Relaxed structures: Mg2CuGaS4

In Mg2CuGaS4, one S atom in 16 was replaced by P, As or Se. All runs used one cell of 32 atoms, in which the atoms and the lattice relaxed.

Mg2CuGaS4 (I-42m), relaxed in r2SCAN:
{"group": "I-42m", "cell": {"a": 5.494, "c": 10.919}, "sites": [["Cu", "2a", 0, 0, 0], ["Ga", "2b", 0, 0, 0.5], ["Mg", "4d", 0, 0.5, 0.25], ["S", "8i", 0.2463, 0.2463, 0.616]]}

Mg2CuGaS4 (I-42m), relaxed in HISS:
{"group": "I-42m", "cell": {"a": 5.506, "c": 10.879}, "sites": [["Cu", "2a", 0, 0, 0], ["Ga", "2b", 0, 0, 0.5], ["Mg", "4d", 0, 0.5, 0.25], ["S", "8i", 0.2426, 0.2426, 0.6168]]}

Mg2CuGaS4 (I-42m), relaxed in HSE06:
{"group": "I-42m", "cell": {"a": 5.526, "c": 10.916}, "sites": [["Cu", "2a", 0, 0, 0], ["Ga", "2b", 0, 0, 0.5], ["Mg", "4d", 0, 0.5, 0.25], ["S", "8i", 0.2439, 0.2439, 0.6169]]}

P substituting for S in Mg2CuGaS4 (I-42m), 1 in 16, spin-polarized, relaxed in r2SCAN:
32
Lattice="5.4933 -5.4933 -0.0329 -5.5055 -5.5055 0 -5.4661 -0.0394 -10.947" pbc="T T T"
Cu 0.02 -5.526 -10.962
Ga -2.717 -2.789 -10.962
S -4.079 -9.635 -9.709
S -6.841 -6.939 -9.724
S -1.376 -6.932 -9.709
S -4.072 -4.17 -9.724
Mg -5.475 -8.295 -8.227
Mg -8.19 -5.549 -8.236
Mg -2.716 -5.536 -8.227
Mg -5.462 -2.821 -8.236
S -4.145 -6.866 -6.762
S -1.323 -4.182 -6.754
S -6.869 -4.142 -6.742
P -4.062 -1.444 -6.718
Cu -2.745 -8.266 -5.455
Ga 0.074 -5.58 -5.508
Ga -5.505 -5.505 -5.522
Cu -2.72 -2.786 -5.465
S -1.388 -6.838 -4.201
S -4.171 -4.156 -4.212
S 1.333 -4.117 -4.201
S -1.35 -1.335 -4.212
Mg -0.036 -8.242 -2.769
Mg 2.736 -5.47 -2.769
Mg -2.762 -5.506 -2.727
Mg 0 -2.743 -2.727
S -1.404 -9.607 -1.294
S -4.123 -6.888 -1.261
S 1.391 -6.897 -1.329
S -1.413 -4.092 -1.281
Cu 0.001 -5.507 -0.057
Ga 2.731 -8.236 -0.032

P substituting for S in Mg2CuGaS4 (I-42m), 1 in 16, spin-polarized, relaxed in PBEsol (doubtful):
32
Lattice="5.4442 -5.4442 -0.0112 -5.4181 -5.4181 0 -5.4202 0.0021 -11.0713" pbc="T T T"
Cu 0.015 -5.433 -11.066
Ga -2.688 -2.73 -11.075
S -4.047 -9.474 -9.817
S -6.73 -6.796 -9.831
S -1.362 -6.789 -9.817
S -4.041 -4.106 -9.831
Mg -8.116 -5.429 -8.375
Mg -5.407 -2.72 -8.375
Mg -5.413 -8.15 -8.291
Mg -2.686 -5.423 -8.291
S -4.065 -6.772 -6.805
S -1.328 -4.09 -6.781
S -6.796 -4.04 -6.806
P -3.989 -1.429 -6.785
Ga 0.087 -5.505 -5.567
Ga -5.425 -5.411 -5.563
Cu -2.685 -8.151 -5.513
Cu -2.7 -2.718 -5.499
S -1.362 -6.764 -4.25
S 1.346 -4.056 -4.25
S -4.081 -4.088 -4.241
S -1.33 -1.337 -4.241
Mg -0.007 -8.141 -2.792
Mg 2.723 -5.411 -2.792
Mg -2.709 -5.436 -2.743
Mg 0.018 -2.709 -2.743
S -1.337 -9.499 -1.281
S 1.374 -6.792 -1.322
S -1.37 -4.048 -1.269
S -4.056 -6.78 -1.237
Cu 0.014 -5.432 -0.054
Ga 2.712 -8.13 -0.028

P substituting for S in Mg2CuGaS4 (I-42m), 1 in 16, spin-polarized, relaxed in HISS:
32
Lattice="5.5081 -5.5081 -0.0492 -5.5346 -5.5346 0 -5.4715 -0.0631 -10.8573" pbc="T T T"
Ga -2.733 -8.336 -10.898
Cu 0.037 -5.572 -10.885
S -4.062 -9.685 -9.631
S -6.881 -7.018 -9.648
S -1.384 -7.007 -9.631
S -4.051 -4.188 -9.648
Mg -5.484 -8.355 -8.175
Mg -8.189 -5.6 -8.159
Mg -2.714 -5.586 -8.175
Mg -5.469 -2.88 -8.159
S -4.184 -6.885 -6.728
S -6.872 -4.197 -6.696
S -1.307 -4.228 -6.725
P -4.108 -1.426 -6.672
Ga -5.528 -5.541 -5.485
Cu -2.768 -8.301 -5.426
Ga 0.055 -5.589 -5.447
Cu -2.727 -2.808 -5.42
S -1.382 -6.849 -4.163
S -4.207 -4.182 -4.194
S 1.314 -4.153 -4.163
S -1.353 -1.328 -4.194
Mg -0.042 -8.276 -2.755
Mg 2.741 -5.493 -2.755
Mg -2.779 -5.524 -2.714
Mg -0.01 -2.755 -2.714
S -1.438 -9.632 -1.307
S -4.129 -6.94 -1.277
S 1.414 -6.949 -1.335
S -1.442 -4.093 -1.284
Cu 0 -5.534 -0.064
Ga -2.777 -8.293 -0.029

P substituting for S in Mg2CuGaS4 (I-42m), 1 in 16, spin-polarized, relaxed in HSE06:
32
Lattice="5.5287 -5.5287 -0.0475 -5.5549 -5.5549 0 -5.4936 -0.0613 -10.8913" pbc="T T T"
Ga -2.745 -8.364 -10.929
Cu 0.034 -5.589 -10.918
S -4.087 -9.725 -9.658
S -6.903 -7.033 -9.675
S -1.385 -7.022 -9.658
S -4.077 -4.207 -9.675
Mg -5.508 -8.383 -8.201
Mg -8.228 -5.62 -8.181
Mg -2.727 -5.602 -8.201
Mg -5.49 -2.881 -8.181
S -4.192 -6.918 -6.751
S -6.906 -4.204 -6.72
S -1.315 -4.24 -6.747
P -4.109 -1.446 -6.689
Ga -5.55 -5.56 -5.509
Ga 0.063 -5.618 -5.467
Cu -2.778 -8.332 -5.44
Cu -2.737 -2.818 -5.439
S -1.394 -6.88 -4.175
S -4.219 -4.193 -4.203
S 1.325 -4.161 -4.175
S -1.362 -1.336 -4.203
Mg -0.045 -8.304 -2.762
Mg 2.749 -5.51 -2.762
Mg -2.788 -5.547 -2.72
Mg -0.008 -2.767 -2.72
S -1.437 -9.673 -1.311
S -4.153 -6.957 -1.281
S 1.412 -6.967 -1.34
S -1.441 -4.114 -1.29
Cu -0.001 -5.554 -0.064
Ga -2.788 -8.322 -0.026

As substituting for S in Mg2CuGaS4 (I-42m), 1 in 16, spin-polarized, relaxed in r2SCAN:
32
Lattice="5.5041 -5.5041 -0.0284 -5.501 -5.501 0 -5.4741 -0.0269 -11.0028" pbc="T T T"
Cu 0.019 -5.52 -11.013
S -4.08 -9.611 -9.767
S -6.822 -6.938 -9.783
S -1.391 -6.922 -9.767
S -4.064 -4.18 -9.783
Mg -5.473 -8.287 -8.258
Mg -8.162 -5.503 -8.343
Mg -2.715 -5.529 -8.258
Mg -5.499 -2.84 -8.343
S -4.143 -6.859 -6.791
S -1.326 -4.175 -6.778
S -6.87 -4.132 -6.772
As -4.043 -1.458 -6.768
Cu -2.74 -8.262 -5.483
Ga 0.056 -5.557 -5.503
Ga -5.501 -5.501 -5.542
Cu -2.669 -2.832 -5.41
S -1.396 -6.838 -4.208
S -4.17 -4.167 -4.209
S 1.337 -4.105 -4.208
S -1.334 -1.331 -4.209
Mg -0.032 -8.246 -2.787
Mg 2.745 -5.469 -2.787
Mg -2.764 -5.511 -2.721
Mg 0.01 -2.737 -2.721
S 1.394 -6.895 -1.352
S -1.391 -9.611 -1.3
S -1.416 -4.085 -1.282
S -4.113 -6.889 -1.242
Cu 0.007 -5.508 -0.072
Ga 2.727 -8.228 -0.049
Ga 2.762 -2.762 -0.014

As substituting for S in Mg2CuGaS4 (I-42m), 1 in 16, spin-polarized, relaxed in PBEsol (doubtful):
32
Lattice="5.4428 -5.4428 -0.0214 -5.4444 -5.4444 0 -5.4226 -0.0218 -11.0832" pbc="T T T"
Cu 0.007 -5.451 -11.087
Ga -2.69 -2.754 -11.089
S -4.07 -9.507 -9.85
S -6.739 -6.846 -9.864
S -1.381 -6.819 -9.85
S -4.043 -4.15 -9.864
Mg -8.091 -5.436 -8.422
Mg -5.453 -2.798 -8.422
Mg -5.427 -8.191 -8.308
Mg -2.698 -5.462 -8.308
S -4.09 -6.799 -6.82
S -6.819 -4.07 -6.811
S -1.332 -4.112 -6.805
As -3.98 -1.464 -6.818
Ga -5.448 -5.44 -5.572
Cu -2.717 -8.172 -5.53
Ga 0.061 -5.506 -5.524
Cu -2.628 -2.816 -5.436
S -1.403 -6.78 -4.249
S -4.112 -4.113 -4.241
S 1.336 -4.042 -4.249
S -1.332 -1.333 -4.241
Mg -0.038 -8.159 -2.801
Mg 2.714 -5.406 -2.801
Mg -2.739 -5.454 -2.731
Mg 0.009 -2.705 -2.731
S 1.355 -6.8 -1.351
S -1.366 -9.523 -1.292
S -1.39 -4.055 -1.276
S -4.086 -6.803 -1.23
Cu 0.001 -5.445 -0.073
Ga 2.687 -8.131 -0.049

Se substituting for S in Mg2CuGaS4 (I-42m), 1 in 16, relaxed in r2SCAN:
32
Lattice="5.5165 -5.5165 -0.001 -5.5082 -5.5082 0 -5.5113 0.0031 -10.951" pbc="T T T"
S -4.113 -9.602 -9.7
S -6.882 -6.916 -9.7
S -1.414 -6.904 -9.7
S -4.1 -4.134 -9.7
Mg -8.219 -5.463 -8.282
Mg -5.553 -2.797 -8.282
Mg -5.504 -8.266 -8.208
Mg -2.75 -5.512 -8.208
Se -4.118 -1.391 -6.752
S -4.151 -6.865 -6.745
S -1.355 -4.153 -6.741
S -6.868 -4.148 -6.742
Cu -2.753 -8.264 -5.474
Ga -5.507 -5.51 -5.479
Ga -0.02 -5.488 -5.445
Cu -2.675 -2.833 -5.364
S -1.374 -6.86 -4.191
S -4.161 -4.171 -4.18
S 1.352 -4.134 -4.191
S -1.337 -1.347 -4.18
Mg -0.007 -8.265 -2.75
Mg -2.761 -5.515 -2.714
Mg 2.757 -5.502 -2.75
Mg 0.006 -2.747 -2.714
S -1.393 -9.623 -1.277
S 1.395 -6.903 -1.301
S -1.405 -4.103 -1.267
S -4.108 -6.908 -1.245
Ga 2.742 -8.251 -0.026
Cu 0.004 -5.512 -0.022
Cu 5.508 -5.508 -0.002
Ga 2.764 -2.764 -0.001

Se substituting for S in Mg2CuGaS4 (I-42m), 1 in 16, relaxed in PBEsol:
32
Lattice="5.4803 -5.4803 0.0001 -5.4705 -5.4705 0 -5.4754 0.005 -10.955" pbc="T T T"
S -4.101 -9.549 -9.716
S -6.821 -6.855 -9.714
S -1.392 -6.84 -9.716
S -4.086 -4.12 -9.714
Mg -8.164 -5.421 -8.288
Mg -5.52 -2.777 -8.288
Mg -5.467 -8.209 -8.208
Mg -2.732 -5.474 -8.208
S -4.108 -6.833 -6.734
S -6.837 -4.104 -6.731
S -1.359 -4.112 -6.73
Se -4.073 -1.397 -6.745
Cu -2.734 -8.207 -5.476
Ga -5.469 -5.472 -5.482
Ga -0.017 -5.453 -5.448
Cu -2.655 -2.815 -5.361
S -1.379 -6.828 -4.205
S -4.12 -4.13 -4.191
S 1.358 -4.091 -4.205
S -1.34 -1.35 -4.191
Mg -0.007 -8.209 -2.75
Mg 2.739 -5.463 -2.75
Mg -2.741 -5.478 -2.714
Mg 0.008 -2.729 -2.714
S -1.368 -9.573 -1.264
S 1.37 -6.841 -1.29
S -1.382 -4.089 -1.254
S -4.094 -6.847 -1.232
Ga 2.723 -8.194 -0.026
Cu 0.003 -5.474 -0.021
Cu 5.472 -5.472 -0.001
Ga 2.746 -2.746 0

Se substituting for S in Mg2CuGaS4 (I-42m), 1 in 16, relaxed in HISS:
32
Lattice="5.5278 -5.5278 -0.0026 -5.5205 -5.5205 0 -5.5216 0.0011 -10.9095" pbc="T T T"
S -4.099 -9.605 -9.655
S -6.917 -6.955 -9.656
S -1.436 -6.942 -9.655
S -4.086 -4.124 -9.656
Mg -8.234 -5.48 -8.25
Mg -5.561 -2.807 -8.25
Mg -5.515 -8.285 -8.177
Mg -2.756 -5.526 -8.177
S -4.182 -6.859 -6.729
S -6.861 -4.18 -6.726
S -1.338 -4.183 -6.725
Se -4.146 -1.375 -6.731
Cu -2.759 -8.282 -5.454
Ga -5.518 -5.523 -5.457
Ga -0.021 -5.499 -5.423
Cu -2.687 -2.833 -5.358
S -1.357 -6.853 -4.166
S -4.19 -4.2 -4.158
S 1.333 -4.163 -4.166
S -1.321 -1.33 -4.158
Mg -0.006 -8.284 -2.741
Mg -2.769 -5.526 -2.704
Mg 2.764 -5.515 -2.741
Mg 0.005 -2.751 -2.704
S -1.417 -9.624 -1.283
S 1.419 -6.94 -1.306
S -1.43 -4.091 -1.271
S -4.097 -6.944 -1.249
Ga 2.748 -8.269 -0.025
Cu 0.005 -5.526 -0.024
Cu 5.52 -5.52 -0.002
Ga 2.771 -2.771 -0.003

Se substituting for S in Mg2CuGaS4 (I-42m), 1 in 16, relaxed in HSE06:
32
Lattice="5.5476 -5.5476 -0.0022 -5.5401 -5.5401 0 -5.5416 0.0015 -10.9479" pbc="T T T"
S -4.122 -9.646 -9.687
S -6.934 -6.971 -9.688
S -1.434 -6.959 -9.687
S -4.109 -4.146 -9.688
Mg -8.264 -5.498 -8.28
Mg -5.582 -2.817 -8.28
Mg -5.535 -8.314 -8.206
Mg -2.766 -5.546 -8.206
S -4.189 -6.892 -6.754
S -6.893 -4.187 -6.751
S -1.35 -4.19 -6.751
Se -4.153 -1.388 -6.756
Cu -2.769 -8.312 -5.473
Ga -5.538 -5.542 -5.477
Ga -0.021 -5.519 -5.443
Cu -2.695 -2.845 -5.374
S -1.37 -6.886 -4.179
S -4.198 -4.207 -4.171
S 1.345 -4.171 -4.179
S -1.333 -1.342 -4.171
Mg -0.006 -8.313 -2.75
Mg -2.778 -5.546 -2.714
Mg 2.773 -5.534 -2.75
Mg 0.006 -2.762 -2.714
S -1.415 -9.665 -1.288
S -4.119 -6.961 -1.255
S 1.416 -6.957 -1.312
S -1.427 -4.113 -1.277
Ga 2.758 -8.298 -0.026
Cu 0.005 -5.545 -0.023
Cu 5.54 -5.54 -0.002
Ga 2.78 -2.78 -0.002
